Relaxed structures from a DFT study of O on N's site next to a vacancy of N in GaN (P63mc)

They can include metastable forms and reference structures, such as a clean host or a free molecule. Learned potentials proposed many of the starting structures, and made any amorphous part.

A periodic cell (Ga150N148O, charge +2), relaxed in DD-r2SCAN (18.4% exact exchange):
299
Lattice="15.8551 0 0 -7.9275 13.7309 0 0 0 15.4707" pbc="T T T"
Ga 0.003 1.831 0.012
Ga 3.174 1.832 0.002
Ga 6.342 1.831 -0.001
Ga 9.513 1.83 -0.001
Ga 12.683 1.83 0.011
Ga -1.587 4.578 0.006
Ga 1.588 4.579 0.003
Ga 4.757 4.577 -0.001
Ga 7.926 4.577 0
Ga 11.098 4.577 0.003
Ga -3.172 7.325 0.003
Ga 0.001 7.325 0.001
Ga 3.172 7.322 0
Ga 6.341 7.321 0
Ga 9.511 7.322 0.001
Ga -4.757 10.069 0.002
Ga -1.585 10.07 0
Ga 1.585 10.069 0
Ga 4.756 10.065 0.003
Ga 7.927 10.065 0.004
Ga -6.34 12.814 0.006
Ga -3.17 12.816 0
Ga -0.001 12.816 -0.001
Ga 3.169 12.815 0.002
Ga 6.342 12.811 0.011
N 3.169 1.831 1.946
N 6.342 1.831 1.943
N 9.514 1.831 1.944
N 1.584 4.576 1.946
N 4.756 4.577 1.943
N 7.928 4.576 1.944
N 11.1 4.576 1.947
N -3.172 7.323 1.946
N -0.001 7.323 1.945
N 3.17 7.323 1.943
N 6.342 7.323 1.944
N 9.513 7.323 1.945
N -4.758 10.07 1.945
N -1.586 10.07 1.943
N 1.585 10.07 1.943
N 4.756 10.07 1.946
N 7.927 10.07 1.947
N -6.344 12.816 1.949
N -3.172 12.816 1.944
N 0 12.816 1.943
N 3.172 12.817 1.946
N -0.002 1.831 1.954
N 12.684 1.832 1.955
N -1.587 4.576 1.95
N 6.341 12.817 1.954
Ga 1.589 0.915 2.579
Ga 4.757 0.915 2.576
Ga 7.925 0.915 2.575
Ga 11.093 0.914 2.577
Ga 14.27 0.914 2.581
Ga 0.002 3.665 2.579
Ga 3.172 3.662 2.577
Ga 6.341 3.661 2.576
Ga 9.51 3.662 2.576
Ga 12.682 3.665 2.58
Ga -1.586 6.412 2.577
Ga 1.586 6.41 2.576
Ga 4.756 6.407 2.576
Ga 7.926 6.408 2.576
Ga 11.097 6.411 2.577
Ga -3.171 9.157 2.576
Ga -0.001 9.156 2.575
Ga 3.169 9.153 2.576
Ga 6.341 9.152 2.578
Ga 9.513 9.154 2.577
Ga -4.755 11.9 2.577
Ga -1.586 11.901 2.575
Ga 1.582 11.899 2.575
Ga 4.753 11.897 2.579
Ga 7.929 11.897 2.58
N 1.583 0.916 4.53
N 4.755 0.916 4.523
N 7.926 0.916 4.521
N 11.096 0.915 4.53
N 14.267 0.917 4.541
N -0.002 3.663 4.533
N 3.17 3.661 4.524
N 6.341 3.661 4.522
N 9.512 3.662 4.526
N 12.683 3.665 4.538
N -1.586 6.41 4.526
N 1.584 6.409 4.523
N 4.755 6.408 4.522
N 7.927 6.408 4.523
N 11.097 6.409 4.526
N -3.172 9.156 4.522
N -0.001 9.155 4.521
N 3.17 9.154 4.523
N 6.341 9.154 4.524
N 9.512 9.155 4.524
N -4.758 11.901 4.523
N -1.587 11.901 4.521
N 1.584 11.901 4.522
N 4.755 11.901 4.53
N 7.925 11.902 4.532
Ga 0.006 1.834 5.141
Ga 12.674 1.832 5.131
Ga -1.582 4.587 5.146
Ga 11.088 4.585 5.147
Ga 6.34 12.808 5.143
Ga 3.175 1.832 5.154
Ga 6.34 1.831 5.152
Ga 9.504 1.831 5.152
Ga 1.592 4.582 5.152
Ga 4.757 4.578 5.152
Ga 7.922 4.579 5.151
Ga -3.173 7.33 5.151
Ga 0.002 7.329 5.151
Ga 3.172 7.324 5.152
Ga 6.34 7.322 5.153
Ga 9.508 7.326 5.152
Ga -4.757 10.071 5.153
Ga -1.586 10.072 5.152
Ga 1.584 10.069 5.151
Ga 4.754 10.063 5.153
Ga 7.926 10.065 5.154
Ga -6.339 12.813 5.154
Ga -3.171 12.816 5.153
Ga -0.004 12.815 5.152
Ga 3.164 12.81 5.151
N -0.006 1.833 7.121
N 3.165 1.831 7.104
N 6.341 1.831 7.1
N 9.514 1.83 7.102
N 12.678 1.84 7.125
N -1.588 4.58 7.117
N 1.583 4.577 7.103
N 4.755 4.576 7.1
N 7.927 4.577 7.101
N 11.098 4.578 7.117
N -3.173 7.327 7.1
N -0.001 7.324 7.1
N 3.17 7.323 7.1
N 6.341 7.323 7.101
N 9.511 7.324 7.101
N -4.759 10.071 7.1
N -1.587 10.071 7.099
N 1.585 10.07 7.099
N 4.756 10.071 7.103
N 7.924 10.073 7.104
N -6.345 12.817 7.104
N -3.173 12.817 7.1
N -0.001 12.817 7.099
N 3.17 12.817 7.102
N 6.337 12.824 7.126
Ga 14.265 0.922 7.632
Ga 12.681 3.678 7.65
Ga 1.594 0.909 7.73
Ga 4.757 0.914 7.731
Ga 7.922 0.913 7.731
Ga 11.079 0.905 7.729
Ga 0.007 3.673 7.723
Ga 3.174 3.662 7.73
Ga 6.339 3.661 7.73
Ga 9.501 3.658 7.726
Ga -1.587 6.428 7.725
Ga 1.586 6.413 7.729
Ga 4.756 6.407 7.731
Ga 7.924 6.408 7.731
Ga 11.096 6.423 7.726
Ga -3.172 9.162 7.73
Ga -0.002 9.159 7.729
Ga 3.167 9.152 7.729
Ga 6.34 9.15 7.732
Ga 9.513 9.156 7.728
Ga -4.753 11.9 7.731
Ga -1.587 11.902 7.731
Ga 1.577 11.897 7.729
Ga 4.742 11.891 7.727
Ga 7.936 11.895 7.728
N 1.55 0.915 9.679
N 4.749 0.916 9.678
N 7.942 0.918 9.678
N 11.144 0.927 9.675
O 12.701 3.645 9.673
N -0.026 3.652 9.674
N 3.163 3.658 9.677
N 6.344 3.658 9.676
N 9.529 3.654 9.674
N -1.597 6.404 9.674
N 1.577 6.404 9.677
N 4.754 6.406 9.677
N 7.932 6.404 9.678
N 11.111 6.398 9.675
N -3.173 9.156 9.677
N -0.003 9.155 9.676
N 3.167 9.154 9.676
N 6.342 9.155 9.679
N 9.515 9.156 9.676
N -4.763 11.905 9.678
N -1.587 11.903 9.677
N 1.588 11.905 9.676
N 4.754 11.908 9.677
N 7.921 11.916 9.678
Ga 12.78 1.713 10.3
Ga 3.174 1.834 10.318
Ga 6.344 1.829 10.313
Ga 9.524 1.829 10.321
Ga 0.026 1.858 10.343
Ga -1.53 4.625 10.34
Ga 1.601 4.585 10.318
Ga 4.758 4.576 10.313
Ga 7.919 4.576 10.313
Ga 11.034 4.611 10.337
Ga -3.173 7.338 10.321
Ga 0.003 7.335 10.315
Ga 3.171 7.321 10.313
Ga 6.341 7.317 10.313
Ga 9.508 7.327 10.314
Ga 4.751 10.047 10.318
Ga -4.755 10.073 10.316
Ga -1.587 10.075 10.314
Ga 1.582 10.07 10.314
Ga 7.929 10.052 10.318
Ga -6.336 12.812 10.325
Ga -3.171 12.815 10.315
Ga -0.003 12.816 10.314
Ga 3.16 12.81 10.32
Ga 6.336 12.711 10.357
N 12.707 1.829 12.222
N -1.592 4.574 12.248
N 11.111 4.568 12.246
N -0.009 1.825 12.256
N 3.166 1.829 12.256
N 6.344 1.83 12.255
N 9.522 1.829 12.255
N 1.579 4.573 12.255
N 4.755 4.575 12.255
N 7.933 4.574 12.254
N -3.171 7.323 12.258
N -0.003 7.321 12.255
N 3.169 7.321 12.255
N 6.343 7.322 12.255
N 9.516 7.319 12.254
N -4.758 10.069 12.257
N -1.586 10.07 12.256
N 1.586 10.07 12.255
N 4.757 10.071 12.256
N 7.927 10.071 12.256
N -6.343 12.815 12.261
N -3.172 12.816 12.256
N 0.001 12.816 12.255
N 3.173 12.817 12.255
N 6.342 12.822 12.259
Ga 1.596 0.908 12.903
Ga 4.759 0.914 12.893
Ga 7.927 0.913 12.893
Ga 11.099 0.912 12.89
Ga 14.274 0.914 12.919
Ga 0.002 3.667 12.905
Ga 3.173 3.661 12.896
Ga 6.342 3.66 12.893
Ga 9.509 3.656 12.899
Ga 12.687 3.658 12.896
Ga -1.588 6.42 12.901
Ga 1.585 6.41 12.895
Ga 4.756 6.406 12.893
Ga 7.927 6.406 12.894
Ga 11.101 6.414 12.899
Ga 6.342 9.149 12.897
Ga -3.17 9.159 12.896
Ga -0.001 9.156 12.893
Ga 3.168 9.151 12.894
Ga 9.516 9.152 12.895
Ga -4.751 11.898 12.897
Ga -1.586 11.901 12.893
Ga 1.58 11.898 12.895
Ga 4.743 11.891 12.906
Ga 7.941 11.892 12.907
N 1.582 0.916 14.839
N 4.756 0.916 14.835
N 7.93 0.916 14.834
N 11.107 0.918 14.829
N 14.269 0.914 14.845
N -0.003 3.659 14.838
N 3.169 3.661 14.836
N 6.343 3.661 14.834
N 9.517 3.662 14.835
N 12.685 3.656 14.83
N -1.587 6.404 14.837
N 1.584 6.406 14.835
N 4.756 6.407 14.834
N 7.928 6.407 14.835
N 11.1 6.404 14.835
N -3.172 9.153 14.837
N 0 9.153 14.835
N 3.171 9.154 14.835
N 6.342 9.154 14.837
N 9.512 9.153 14.836
N -4.758 11.901 14.838
N -1.586 11.901 14.835
N 1.587 11.901 14.835
N 4.758 11.901 14.839
N 7.926 11.901 14.841

A periodic cell (Ga150N148O, charge +1, net moment 1 μB), relaxed in DD-r2SCAN (18.4% exact exchange):
299
Lattice="15.8551 0 0 -7.9275 13.7309 0 0 0 15.4707" pbc="T T T"
Ga -0.001 1.829 0
Ga 3.165 1.84 -0.001
Ga 12.689 1.84 -0.001
Ga -1.575 4.586 0.004
Ga 1.574 4.586 0.004
Ga 4.752 4.583 0.002
Ga 7.927 4.582 0
Ga 11.102 4.583 0.002
Ga -3.155 7.323 0.017
Ga 3.154 7.323 0.017
Ga 6.337 7.324 0.001
Ga 9.517 7.324 0.001
Ga -0.001 7.388 0.127
N -0.001 1.815 1.945
N 3.17 1.825 1.943
N 6.34 1.833 1.942
N 9.514 1.833 1.942
N 12.684 1.825 1.943
N -1.578 4.559 1.947
N 1.577 4.559 1.947
N 4.75 4.577 1.947
N 7.927 4.578 1.944
N 11.104 4.577 1.947
N 6.326 7.318 1.946
N 9.528 7.318 1.946
N -4.746 10.057 1.939
N -1.581 10.065 1.912
N 1.58 10.065 1.912
N 4.745 10.057 1.939
N 7.927 10.061 1.942
N -6.34 12.805 1.941
N -3.167 12.81 1.938
N -0.001 12.818 1.935
N 3.166 12.81 1.938
N 6.338 12.805 1.941
N -3.104 7.305 1.963
N 3.103 7.305 1.963
Ga -0.001 9.093 2.461
Ga 1.587 0.904 2.579
Ga 4.758 0.913 2.577
Ga 7.927 0.923 2.576
Ga 11.096 0.913 2.577
Ga 14.267 0.904 2.579
Ga -0.001 3.635 2.588
Ga 3.175 3.652 2.584
Ga 6.341 3.664 2.579
Ga 9.513 3.664 2.579
Ga 12.679 3.652 2.584
Ga -1.525 6.358 2.637
Ga 1.524 6.358 2.637
Ga 4.735 6.402 2.585
Ga 7.927 6.407 2.578
Ga 11.118 6.402 2.585
Ga -3.166 9.141 2.58
Ga 3.164 9.141 2.58
Ga 6.339 9.149 2.578
Ga 9.515 9.149 2.578
Ga -4.754 11.892 2.575
Ga -1.579 11.905 2.576
Ga 1.578 11.905 2.576
Ga 4.753 11.892 2.575
Ga 7.927 11.893 2.576
N -0.001 9.111 4.438
N 1.586 0.908 4.523
N 4.759 0.908 4.52
N 7.927 0.912 4.518
N 11.095 0.908 4.52
N 14.267 0.908 4.523
N -0.001 3.65 4.53
N 3.171 3.654 4.527
N 6.341 3.66 4.523
N 9.513 3.66 4.523
N 12.683 3.654 4.527
N 4.753 6.404 4.525
N 7.927 6.406 4.521
N 11.1 6.404 4.525
N -3.169 9.146 4.517
N 3.168 9.146 4.517
N 6.339 9.151 4.521
N 9.514 9.151 4.521
N -4.755 11.894 4.517
N -1.581 11.887 4.513
N 1.58 11.887 4.513
N 4.753 11.894 4.517
N 7.927 11.895 4.52
N -1.591 6.391 4.564
N 1.59 6.391 4.564
Ga -1.575 10.051 5.129
Ga 1.574 10.051 5.129
Ga -0.001 1.817 5.162
Ga 3.172 1.821 5.159
Ga 6.342 1.829 5.155
Ga 9.512 1.829 5.155
Ga 12.681 1.821 5.159
Ga -1.587 4.552 5.178
Ga 1.585 4.552 5.178
Ga 4.756 4.572 5.162
Ga 7.927 4.575 5.157
Ga 11.098 4.572 5.162
Ga -3.179 7.32 5.167
Ga -0.001 7.31 5.169
Ga 3.177 7.32 5.167
Ga 6.342 7.32 5.156
Ga 9.512 7.32 5.156
Ga -4.756 10.066 5.154
Ga 4.755 10.066 5.154
Ga 7.927 10.065 5.155
Ga -6.342 12.809 5.155
Ga -3.17 12.808 5.152
Ga -0.001 12.813 5.151
Ga 3.169 12.808 5.152
Ga 6.341 12.809 5.155
N -0.001 1.827 7.106
N 3.171 1.829 7.103
N 6.341 1.831 7.099
N 9.513 1.831 7.099
N 12.683 1.829 7.103
N -1.585 4.57 7.116
N 1.584 4.57 7.116
N 4.754 4.576 7.105
N 7.927 4.577 7.101
N 11.099 4.576 7.105
N -3.173 7.321 7.107
N -0.001 7.324 7.109
N 3.171 7.321 7.107
N 6.341 7.321 7.101
N 9.513 7.321 7.101
N -4.755 10.067 7.098
N -1.579 10.062 7.08
N 1.577 10.062 7.08
N 4.754 10.067 7.098
N 7.927 10.067 7.099
N -6.342 12.813 7.099
N -3.171 12.813 7.095
N -0.001 12.816 7.093
N 3.17 12.813 7.095
N 6.341 12.813 7.099
Ga 1.586 0.912 7.736
Ga 4.757 0.914 7.732
Ga 7.927 0.917 7.73
Ga 11.097 0.914 7.732
Ga 14.268 0.912 7.736
Ga -0.001 3.654 7.749
Ga 3.173 3.657 7.743
Ga 6.342 3.662 7.735
Ga 9.512 3.662 7.735
Ga 12.681 3.657 7.743
Ga -1.588 6.404 7.738
Ga 1.587 6.404 7.738
Ga 4.758 6.406 7.739
Ga 7.927 6.407 7.736
Ga 11.096 6.406 7.739
Ga -3.17 9.153 7.727
Ga -0.001 9.153 7.735
Ga 3.169 9.153 7.727
Ga 6.341 9.152 7.733
Ga 9.512 9.152 7.733
Ga -4.757 11.899 7.731
Ga -1.585 11.898 7.719
Ga 1.584 11.898 7.719
Ga 4.756 11.899 7.731
Ga 7.927 11.898 7.733
N 1.585 0.917 9.681
N 4.755 0.92 9.677
N 7.927 0.921 9.675
N 11.099 0.92 9.677
N 14.269 0.917 9.681
N -0.001 3.664 9.693
N 3.169 3.666 9.688
N 6.341 3.666 9.68
N 9.513 3.666 9.68
N 12.685 3.666 9.688
N -1.585 6.411 9.685
N 1.583 6.411 9.685
N 4.754 6.411 9.685
N 7.927 6.411 9.681
N 11.1 6.411 9.685
N -3.173 9.155 9.675
N -0.001 9.161 9.686
N 3.171 9.155 9.675
N 6.341 9.154 9.678
N 9.512 9.154 9.678
N -4.758 11.902 9.676
N -1.588 11.906 9.667
N 1.586 11.906 9.667
N 4.756 11.902 9.676
N 7.927 11.901 9.678
Ga -0.001 1.83 10.317
Ga 3.169 1.834 10.314
Ga 6.341 1.836 10.309
Ga 9.513 1.836 10.309
Ga 12.685 1.834 10.314
Ga -1.586 4.581 10.322
Ga 1.585 4.581 10.322
Ga 4.756 4.58 10.317
Ga 7.927 4.58 10.314
Ga 11.097 4.58 10.317
Ga -3.171 7.324 10.314
Ga -0.001 7.323 10.304
Ga 3.17 7.324 10.314
Ga 6.341 7.325 10.315
Ga 9.512 7.325 10.315
Ga -4.761 10.072 10.307
Ga -1.597 10.082 10.291
Ga 1.596 10.082 10.291
Ga 4.759 10.072 10.307
Ga 7.927 10.071 10.31
Ga -6.344 12.817 10.311
Ga -3.175 12.822 10.304
Ga -0.001 12.823 10.298
Ga 3.174 12.822 10.304
Ga 6.342 12.817 10.311
N -1.598 10.088 12.248
N 1.597 10.088 12.248
N -0.001 12.826 12.247
N -0.001 1.837 12.262
N 3.166 1.841 12.26
N 6.34 1.839 12.256
N 9.514 1.839 12.255
N 12.688 1.841 12.26
N -1.581 4.596 12.273
N 1.58 4.596 12.273
N 4.753 4.584 12.263
N 7.927 4.582 12.259
N 11.1 4.584 12.263
N -3.163 7.327 12.266
N -0.001 7.347 12.266
N 3.162 7.327 12.266
N 6.338 7.325 12.262
N 9.515 7.325 12.262
N -4.758 10.073 12.255
N 4.757 10.073 12.255
N 7.927 10.072 12.256
N -6.343 12.819 12.257
N -3.176 12.826 12.251
N 3.175 12.826 12.251
N 6.342 12.819 12.257
Ga -0.001 9.189 12.767
Ga 1.584 0.919 12.891
Ga 4.753 0.927 12.887
Ga 7.927 0.929 12.884
Ga 11.101 0.927 12.886
Ga 14.27 0.919 12.891
Ga -0.001 3.665 12.896
Ga 3.167 3.671 12.894
Ga 6.341 3.669 12.891
Ga 9.513 3.669 12.891
Ga 12.686 3.671 12.894
Ga -1.576 6.423 12.909
Ga 1.575 6.423 12.909
Ga 4.753 6.413 12.896
Ga 7.927 6.412 12.893
Ga 11.101 6.413 12.896
Ga -3.18 9.156 12.879
Ga 3.178 9.156 12.879
Ga 6.343 9.156 12.888
Ga 9.511 9.156 12.888
Ga -4.759 11.906 12.886
Ga -1.59 11.924 12.874
Ga 1.588 11.924 12.874
Ga 4.758 11.906 12.886
Ga 7.927 11.903 12.889
O -0.001 9.291 14.724
N 1.585 0.917 14.837
N 4.753 0.928 14.833
N 7.927 0.928 14.831
N 11.101 0.928 14.833
N 14.269 0.917 14.837
N -0.001 3.664 14.841
N 3.16 3.677 14.841
N 6.338 3.672 14.837
N 9.516 3.672 14.837
N 12.693 3.677 14.841
N 4.74 6.418 14.846
N 7.927 6.414 14.84
N 11.114 6.418 14.846
N -3.158 9.152 14.828
N 3.157 9.152 14.828
N 6.338 9.155 14.834
N 9.516 9.155 14.834
N -4.753 11.901 14.833
N -1.584 11.92 14.822
N 1.583 11.92 14.822
N 4.752 11.901 14.833
N 7.927 11.9 14.834
N -1.545 6.447 14.87
N 1.543 6.447 14.87
Ga 6.34 1.842 15.468
Ga 9.514 1.842 15.468
Ga -4.763 10.072 15.466
Ga -1.648 10.126 15.462
Ga 1.646 10.126 15.462
Ga 4.761 10.072 15.466
Ga 7.927 10.069 15.468
Ga -6.344 12.816 15.468
Ga -3.181 12.834 15.466
Ga -0.001 12.838 15.465
Ga 3.18 12.834 15.466
Ga 6.342 12.816 15.468

A periodic cell (Ga150N148O), relaxed in DD-r2SCAN (18.4% exact exchange):
299
Lattice="15.8551 0 0 -7.9275 13.7309 0 0 0 15.4707" pbc="T T T"
Ga -0.001 1.827 0.003
Ga 3.161 1.846 0.002
Ga 12.693 1.846 0.002
Ga -1.568 4.593 0.018
Ga 1.566 4.593 0.018
Ga 4.744 4.589 0.006
Ga 7.927 4.588 0.002
Ga 11.11 4.589 0.006
Ga -3.126 7.324 0.037
Ga 3.124 7.324 0.037
Ga 6.328 7.325 0.006
Ga 9.526 7.325 0.006
Ga 7.927 10.066 -0.001
Ga -0.001 7.468 0.21
N -0.001 1.784 1.945
N 3.172 1.814 1.945
N 6.339 1.841 1.942
N 9.515 1.841 1.942
N 12.681 1.814 1.945
N 4.746 4.576 1.949
N 7.927 4.581 1.945
N 11.108 4.576 1.949
N -4.74 10.046 1.938
N 4.738 10.046 1.938
N -1.603 10.112 1.898
N 1.602 10.112 1.898
N 7.927 10.051 1.943
N -6.337 12.792 1.941
N -3.172 12.82 1.936
N -0.001 12.836 1.929
N 3.171 12.82 1.936
N 6.336 12.792 1.941
N -1.588 4.504 1.95
N 1.587 4.504 1.95
N -3.044 7.286 1.979
N 3.042 7.286 1.979
N 6.312 7.311 1.95
N 9.542 7.311 1.95
Ga -0.001 9.081 2.304
Ga 1.591 0.892 2.579
Ga 4.758 0.915 2.577
Ga 7.927 0.932 2.572
Ga 11.095 0.915 2.577
Ga 14.263 0.892 2.579
Ga -0.001 3.606 2.584
Ga 3.173 3.642 2.587
Ga 12.68 3.642 2.587
Ga 6.338 3.672 2.58
Ga 9.516 3.672 2.58
Ga -1.376 6.315 2.65
Ga 1.374 6.315 2.65
Ga 4.694 6.404 2.583
Ga 7.927 6.41 2.577
Ga 11.16 6.404 2.583
Ga -3.142 9.129 2.57
Ga 3.14 9.129 2.57
Ga 6.332 9.143 2.577
Ga 9.522 9.143 2.577
Ga -4.747 11.883 2.571
Ga -1.58 11.918 2.57
Ga 1.579 11.918 2.57
Ga 4.745 11.883 2.571
Ga 7.927 11.884 2.575
N -0.001 9.091 4.367
N 1.588 0.9 4.525
N 4.761 0.906 4.522
N 7.927 0.916 4.517
N 11.093 0.906 4.522
N 14.265 0.9 4.525
N -0.001 3.636 4.534
N 3.174 3.644 4.533
N 12.679 3.644 4.533
N 6.341 3.661 4.525
N 9.513 3.661 4.525
N 4.752 6.401 4.525
N 7.927 6.407 4.521
N 11.101 6.401 4.525
N -3.167 9.141 4.511
N 3.166 9.141 4.511
N 6.338 9.148 4.521
N 9.516 9.148 4.521
N -4.752 11.889 4.515
N -1.579 11.889 4.509
N 1.578 11.889 4.509
N 4.751 11.889 4.515
N 7.927 11.89 4.52
N -1.598 6.371 4.59
N 1.596 6.371 4.59
Ga -0.001 7.304 5.149
Ga -1.558 10.037 5.093
Ga 1.556 10.037 5.093
Ga -4.749 10.06 5.148
Ga 4.747 10.06 5.148
Ga -3.167 12.803 5.148
Ga -0.001 12.814 5.143
Ga 3.166 12.803 5.148
Ga -0.001 1.81 5.163
Ga 3.173 1.816 5.16
Ga 6.341 1.83 5.154
Ga 9.512 1.83 5.154
Ga 12.68 1.816 5.16
Ga -1.587 4.544 5.183
Ga 1.586 4.544 5.183
Ga 4.752 4.572 5.161
Ga 7.927 4.577 5.157
Ga 11.102 4.572 5.161
Ga -3.169 7.31 5.158
Ga 3.168 7.31 5.158
Ga 6.338 7.317 5.152
Ga 9.516 7.317 5.152
Ga 7.927 10.06 5.153
Ga -6.34 12.802 5.153
Ga 6.339 12.802 5.153
N -0.001 1.821 7.109
N 3.17 1.826 7.106
N 6.341 1.832 7.099
N 9.513 1.832 7.099
N 12.683 1.826 7.106
N -1.584 4.562 7.125
N 1.583 4.562 7.125
N 4.753 4.575 7.107
N 7.927 4.578 7.103
N 11.1 4.575 7.107
N -3.174 7.32 7.106
N -0.001 7.326 7.102
N 3.173 7.32 7.106
N 6.34 7.319 7.1
N 9.513 7.319 7.1
N -4.755 10.066 7.093
N -1.575 10.061 7.059
N 1.574 10.061 7.059
N 4.754 10.066 7.093
N 7.927 10.064 7.099
N -6.342 12.809 7.099
N -3.172 12.813 7.092
N -0.001 12.819 7.086
N 3.17 12.813 7.092
N 6.341 12.809 7.099
Ga 1.586 0.908 7.737
Ga 4.758 0.913 7.73
Ga 7.927 0.918 7.727
Ga 11.096 0.913 7.73
Ga 14.268 0.908 7.737
Ga 3.172 3.656 7.746
Ga 6.341 3.664 7.736
Ga 9.513 3.664 7.736
Ga 12.682 3.656 7.746
Ga -1.586 6.403 7.729
Ga 1.584 6.403 7.729
Ga 4.755 6.407 7.739
Ga 7.927 6.409 7.735
Ga 11.099 6.407 7.739
Ga -3.165 9.152 7.714
Ga -0.001 9.152 7.723
Ga 3.164 9.152 7.714
Ga 6.339 9.15 7.73
Ga 9.515 9.15 7.73
Ga -4.756 11.896 7.727
Ga -1.584 11.894 7.704
Ga 1.582 11.894 7.704
Ga 4.755 11.896 7.727
Ga 7.927 11.895 7.732
Ga -0.001 3.65 7.755
N 1.585 0.917 9.682
N 4.754 0.924 9.676
N 7.927 0.926 9.672
N 11.099 0.924 9.676
N 14.269 0.917 9.682
N -0.001 3.664 9.699
N 3.168 3.668 9.692
N 6.34 3.67 9.682
N 9.514 3.67 9.682
N 12.686 3.668 9.692
N -1.583 6.412 9.679
N 1.581 6.412 9.679
N 4.753 6.413 9.686
N 7.927 6.413 9.683
N 11.101 6.413 9.686
N -3.173 9.156 9.664
N -0.001 9.166 9.675
N 3.172 9.156 9.664
N 6.341 9.155 9.677
N 9.513 9.155 9.677
N -4.758 11.902 9.673
N -1.588 11.912 9.653
N 1.587 11.912 9.653
N 4.756 11.902 9.673
N 7.927 11.9 9.678
Ga -0.001 1.831 10.32
Ga 3.168 1.836 10.315
Ga 6.34 1.839 10.309
Ga 9.514 1.839 10.309
Ga 12.686 1.836 10.315
Ga -1.584 4.587 10.327
Ga 1.583 4.587 10.327
Ga 4.754 4.583 10.32
Ga 7.927 4.583 10.316
Ga 11.099 4.583 10.32
Ga -3.165 7.326 10.314
Ga -0.001 7.328 10.302
Ga 3.164 7.326 10.314
Ga 6.339 7.325 10.317
Ga 9.515 7.325 10.317
Ga -4.758 10.072 10.304
Ga -1.6 10.086 10.278
Ga 1.598 10.086 10.278
Ga 4.756 10.072 10.304
Ga 7.927 10.07 10.31
Ga -6.343 12.817 10.311
Ga -3.175 12.824 10.299
Ga -0.001 12.825 10.289
Ga 3.173 12.824 10.299
Ga 6.342 12.817 10.311
N -1.608 10.103 12.224
N 1.607 10.103 12.224
N -3.18 12.834 12.244
N -0.001 12.834 12.237
N 3.178 12.834 12.245
N -0.001 1.838 12.264
N 3.163 1.847 12.26
N 6.338 1.845 12.254
N 9.515 1.845 12.254
N 12.69 1.847 12.26
N -1.578 4.606 12.277
N 1.577 4.606 12.277
N 4.751 4.59 12.266
N 7.927 4.587 12.261
N 11.103 4.59 12.266
N -3.156 7.329 12.265
N 3.155 7.329 12.265
N 6.336 7.326 12.264
N 9.518 7.326 12.264
N -0.001 7.364 12.261
N -4.758 10.075 12.251
N 4.756 10.075 12.251
N 7.927 10.071 12.256
N -6.344 12.82 12.256
N 6.342 12.82 12.256
Ga -0.001 9.216 12.746
Ga 1.584 0.921 12.894
Ga 4.75 0.934 12.886
Ga 7.927 0.935 12.882
Ga 11.103 0.934 12.886
Ga 14.27 0.921 12.894
Ga -0.001 3.67 12.902
Ga 3.162 3.679 12.898
Ga 6.338 3.676 12.894
Ga 9.516 3.676 12.894
Ga 12.692 3.679 12.898
Ga -1.563 6.436 12.932
Ga 1.561 6.436 12.932
Ga 4.743 6.419 12.904
Ga 7.927 6.416 12.898
Ga 11.11 6.419 12.904
Ga -3.174 9.159 12.877
Ga 3.173 9.159 12.877
Ga 6.341 9.158 12.89
Ga 9.513 9.158 12.89
Ga -4.757 11.907 12.885
Ga -1.591 11.932 12.867
Ga 1.59 11.932 12.867
Ga 4.756 11.907 12.885
Ga 7.927 11.903 12.89
O -0.001 9.426 14.643
N 1.586 0.914 14.837
N 4.75 0.939 14.83
N 7.927 0.942 14.827
N 11.104 0.939 14.83
N 14.268 0.914 14.837
N -0.001 3.658 14.842
N 3.156 3.682 14.841
N 6.336 3.681 14.838
N 9.518 3.681 14.838
N 12.697 3.682 14.841
N 7.927 6.421 14.844
N -3.152 9.155 14.823
N 3.151 9.155 14.823
N 6.336 9.156 14.835
N 9.518 9.156 14.835
N -4.752 11.901 14.831
N -1.592 11.948 14.811
N 1.591 11.948 14.811
N 4.751 11.901 14.831
N 7.927 11.897 14.834
N 4.727 6.426 14.853
N 11.127 6.426 14.853
N -1.52 6.454 14.888
N 1.519 6.454 14.888
Ga -1.64 10.146 15.447
Ga 1.639 10.146 15.447
Ga 6.337 1.85 15.468
Ga 9.517 1.85 15.468
Ga -4.753 10.069 15.467
Ga 4.752 10.069 15.467
Ga -6.342 12.813 15.469
Ga -3.183 12.845 15.465
Ga -0.001 12.849 15.458
Ga 3.182 12.845 15.465
Ga 6.341 12.813 15.469
